Relaxed structures from a DFT study of Bi on Zr's site in HfZrO4 (P-1)

They can include metastable forms and reference structures, such as a clean host or a free molecule. Learned potentials proposed many of the starting structures, and made any amorphous part.

A periodic cell (BiHf12O48Zr11, net moment 1 μB), relaxed in HSE06:
72
Lattice="-6.0065 5.1987 -5.2178 -6.0416 -5.2094 -5.2139 -3.3502 0.0228 10.493" pbc="T T T"
O -8.397 -0.869 -7.042
Bi -10.207 0.185 -6.748
Hf -7.335 -2.43 -6.291
Hf -7.318 2.825 -6.31
O -9.071 1.82 -5.999
O -10.965 -1.324 -5.249
O -6.264 -3.948 -5.111
O -6.246 1.259 -5.111
O -11.428 1.32 -5.003
O -8.1 -1.742 -4.404
O -8.075 3.469 -4.401
Hf -9.828 -2.819 -4.102
Hf -9.818 2.404 -4.093
Zr -12.054 -0.215 -3.653
Zr -6.915 -0.223 -3.691
O -8.637 0.869 -3.408
O -10.467 -1.345 -2.683
O -5.322 -1.341 -2.715
O -5.362 3.792 -2.744
O -5.87 -3.82 -2.53
O -5.812 1.321 -2.481
O -10.932 1.353 -2.441
O -7.641 -0.872 -1.79
O -2.489 -0.847 -1.794
O -7.623 4.338 -1.778
O -12.771 -0.861 -1.748
Zr -14.489 0.229 -1.467
Zr -9.36 0.221 -1.501
Zr -4.228 0.22 -1.508
Hf -6.462 -2.377 -1.062
Hf -6.468 2.8 -1.067
O -8.193 -3.461 -0.78
O -8.181 1.734 -0.779
O -3.055 1.76 -0.809
O -10.02 -1.264 -0.086
O -4.894 -1.254 -0.093
O -10.481 1.279 0.146
O -5.358 1.268 0.136
O -7.215 -1.71 0.827
O -7.21 3.483 0.837
O -12.331 -1.73 0.86
Hf -8.923 -2.813 1.121
Hf -8.92 2.404 1.124
Zr -11.105 -0.217 1.521
Zr -6.026 -0.207 1.546
Zr -0.9 -0.223 1.522
O -7.764 -4.326 1.846
O -12.843 0.89 1.785
O -7.741 0.888 1.835
O -2.619 0.86 1.809
O -9.536 -1.338 2.521
O -4.45 -1.332 2.527
O -9.555 3.877 2.536
O -10.062 -3.846 2.772
O -10.042 1.37 2.763
O -4.913 1.357 2.756
O -6.751 -0.853 3.455
Zr -8.475 0.229 3.735
Zr -3.332 0.231 3.729
Hf -5.576 -2.368 4.171
Hf -5.556 2.821 4.169
O -7.312 -3.434 4.443
O -7.285 1.746 4.447
O -4.002 -1.254 5.138
O -9.11 3.952 5.148
O -9.13 -1.258 5.161
O -4.463 1.285 5.371
O -6.31 -1.713 6.072
Hf -8.047 -2.777 6.345
Hf -8.02 2.387 6.345
Zr -5.128 -0.197 6.784
O -6.849 0.887 7.071

A periodic cell (BiHf12O48Zr11, charge +1), relaxed in DD-RSH-CAM:
72
Lattice="-6.0065 5.1987 -5.2178 -6.0416 -5.2094 -5.2139 -3.3502 0.0228 10.493" pbc="T T T"
O -8.536 -0.888 -7.039
Bi -10.251 0.19 -6.753
Hf -7.362 -2.42 -6.281
Hf -7.336 2.805 -6.321
O -9.086 1.698 -5.985
O -10.929 -1.229 -5.352
O -6.268 -3.93 -5.067
O -11.38 1.275 -5.051
O -6.241 1.265 -5.1
O -8.124 -1.707 -4.426
O -8.115 3.476 -4.448
Hf -9.814 -2.823 -4.098
Hf -9.831 2.396 -4.088
Zr -6.936 -0.213 -3.695
Zr -12.077 -0.205 -3.649
O -8.626 0.907 -3.369
O -5.374 -1.351 -2.722
O -10.502 -1.342 -2.717
O -5.314 3.87 -2.72
O -5.798 1.351 -2.479
O -5.795 -3.887 -2.437
O -10.936 1.356 -2.444
O -12.802 -0.891 -1.777
O -7.675 -0.89 -1.81
O -2.536 -0.906 -1.826
O -7.653 4.291 -1.831
Zr -14.491 0.227 -1.45
Zr -9.367 0.226 -1.498
Zr -4.228 0.22 -1.508
Hf -6.484 2.799 -1.07
Hf -6.495 -2.359 -1.046
O -3.035 1.712 -0.768
O -8.181 -3.496 -0.74
O -8.173 1.712 -0.749
O -10.041 -1.263 -0.094
O -4.923 -1.255 -0.098
O -5.347 1.301 0.149
O -10.481 1.28 0.163
O -12.353 -1.694 0.833
O -7.236 -1.695 0.814
O -7.187 3.496 0.807
Hf -8.939 -2.815 1.131
Hf -8.915 2.404 1.128
Zr -11.127 -0.211 1.526
Zr -0.933 -0.236 1.51
Zr -6.036 -0.199 1.554
O -2.586 0.907 1.85
O -7.751 -4.293 1.886
O -12.859 0.907 1.887
O -7.73 0.911 1.87
O -9.625 -1.334 2.53
O -4.469 -1.328 2.52
O -9.578 3.87 2.539
O -10.052 -3.855 2.803
O -4.892 1.348 2.771
O -10.038 1.355 2.772
O -6.785 -0.889 3.426
Zr -8.473 0.233 3.748
Zr -3.335 0.227 3.742
Hf -5.588 -2.365 4.175
Hf -5.566 2.822 4.167
O -7.294 -3.479 4.5
O -7.271 1.719 4.486
O -4.016 -1.259 5.137
O -9.15 -1.263 5.152
O -9.148 3.944 5.152
O -4.457 1.287 5.39
O -6.336 -1.689 6.049
Hf -8.046 -2.765 6.35
Hf -8.009 2.393 6.346
Zr -5.138 -0.2 6.79
O -6.836 0.912 7.107

A periodic cell (BiHf12O48Zr11, charge -1), relaxed in DD-RSH-CAM:
72
Lattice="-6.0065 5.1987 -5.2178 -6.0416 -5.2094 -5.2139 -3.3502 0.0228 10.493" pbc="T T T"
O -8.346 -0.909 -7.093
Bi -10.177 0.178 -6.732
Hf -7.33 -2.428 -6.301
Hf -7.327 2.84 -6.295
O -9.028 1.847 -5.958
O -11.022 -1.404 -5.176
O -6.247 -3.957 -5.131
O -6.236 1.256 -5.096
O -11.448 1.358 -4.948
O -8.118 -1.719 -4.428
O -8.083 3.523 -4.404
Hf -9.839 -2.816 -4.099
Hf -9.8 2.406 -4.103
Zr -12.053 -0.222 -3.664
Zr -6.913 -0.234 -3.684
O -8.613 0.888 -3.379
O -5.439 3.743 -2.778
O -10.47 -1.337 -2.667
O -5.314 -1.325 -2.723
O -5.918 -3.77 -2.583
O -5.799 1.295 -2.46
O -10.904 1.342 -2.418
O -12.788 -0.885 -1.776
O -7.652 -0.902 -1.816
O -2.498 -0.851 -1.82
O -7.64 4.332 -1.778
Zr -14.486 0.232 -1.478
Zr -9.351 0.218 -1.49
Zr -4.227 0.217 -1.503
Hf -6.451 -2.394 -1.072
Hf -6.471 2.804 -1.053
O -8.184 -3.476 -0.764
O -3.044 1.742 -0.787
O -8.16 1.704 -0.75
O -10.039 -1.263 -0.086
O -4.899 -1.261 -0.107
O -5.348 1.239 0.146
O -10.461 1.283 0.157
O -12.355 -1.716 0.837
O -7.233 -1.673 0.792
O -7.274 3.528 0.815
Hf -8.91 -2.807 1.119
Hf -8.922 2.405 1.128
Zr -11.118 -0.221 1.529
Zr -6.032 -0.216 1.539
Zr -0.891 -0.208 1.534
O -12.808 0.925 1.754
O -2.624 0.87 1.833
O -7.751 -4.306 1.863
O -7.717 0.919 1.862
O -9.482 -1.333 2.5
O -4.467 -1.331 2.516
O -9.579 3.888 2.52
O -10.052 -3.843 2.767
O -10.022 1.373 2.78
O -4.908 1.361 2.766
O -6.757 -0.869 3.433
Zr -8.472 0.223 3.729
Zr -3.326 0.233 3.728
Hf -5.577 -2.371 4.167
Hf -5.562 2.824 4.174
O -7.307 -3.441 4.439
O -7.273 1.721 4.468
O -4.021 -1.255 5.125
O -9.111 3.957 5.131
O -9.141 -1.261 5.155
O -4.452 1.29 5.377
O -6.328 -1.682 6.044
Hf -8.048 -2.794 6.344
Hf -8.034 2.382 6.348
Zr -5.138 -0.195 6.776
O -6.834 0.917 7.095

A periodic cell (BiHf12O48Zr11, net moment 1 μB), relaxed in DD-RSH-CAM:
72
Lattice="-6.0065 5.1987 -5.2178 -6.0416 -5.2094 -5.2139 -3.3502 0.0228 10.493" pbc="T T T"
O -8.426 -0.899 -7.07
Bi -10.201 0.186 -6.75
Hf -7.339 -2.429 -6.291
Hf -7.324 2.825 -6.312
O -9.055 1.786 -5.975
O -10.974 -1.325 -5.26
O -6.252 -3.944 -5.102
O -6.234 1.261 -5.101
O -11.417 1.326 -4.991
O -8.115 -1.717 -4.428
O -8.091 3.495 -4.427
Hf -9.824 -2.818 -4.102
Hf -9.814 2.403 -4.091
Zr -12.059 -0.214 -3.656
Zr -6.92 -0.224 -3.691
O -8.618 0.894 -3.381
O -5.377 3.796 -2.756
O -10.481 -1.341 -2.692
O -5.338 -1.338 -2.724
O -5.849 -3.827 -2.518
O -5.797 1.317 -2.472
O -10.916 1.35 -2.43
O -12.789 -0.885 -1.775
O -7.658 -0.896 -1.814
O -2.509 -0.875 -1.822
O -7.642 4.314 -1.803
Zr -14.485 0.229 -1.466
Zr -9.354 0.222 -1.499
Zr -4.224 0.219 -1.508
Hf -6.465 -2.378 -1.061
Hf -6.471 2.8 -1.069
O -8.178 -3.484 -0.755
O -8.164 1.711 -0.754
O -3.038 1.732 -0.783
O -10.034 -1.264 -0.094
O -4.905 -1.257 -0.104
O -5.345 1.269 0.146
O -10.468 1.281 0.157
O -12.346 -1.706 0.834
O -7.23 -1.686 0.803
O -7.224 3.508 0.811
Hf -8.919 -2.812 1.123
Hf -8.915 2.405 1.126
Zr -11.11 -0.217 1.519
Zr -6.03 -0.207 1.544
Zr -0.906 -0.224 1.521
O -12.827 0.914 1.817
O -2.601 0.886 1.836
O -7.747 -4.302 1.871
O -7.722 0.912 1.86
O -9.551 -1.334 2.512
O -4.465 -1.328 2.517
O -9.572 3.88 2.526
O -10.048 -3.849 2.782
O -10.027 1.365 2.773
O -4.897 1.355 2.765
O -6.767 -0.877 3.429
Zr -8.469 0.229 3.736
Zr -3.328 0.232 3.731
Hf -5.579 -2.368 4.17
Hf -5.56 2.822 4.167
O -7.297 -3.458 4.468
O -7.27 1.723 4.471
O -4.014 -1.256 5.129
O -9.124 3.951 5.137
O -9.141 -1.261 5.152
O -4.451 1.289 5.38
O -6.325 -1.689 6.047
Hf -8.043 -2.777 6.345
Hf -8.017 2.388 6.346
Zr -5.134 -0.197 6.782
O -6.833 0.912 7.095
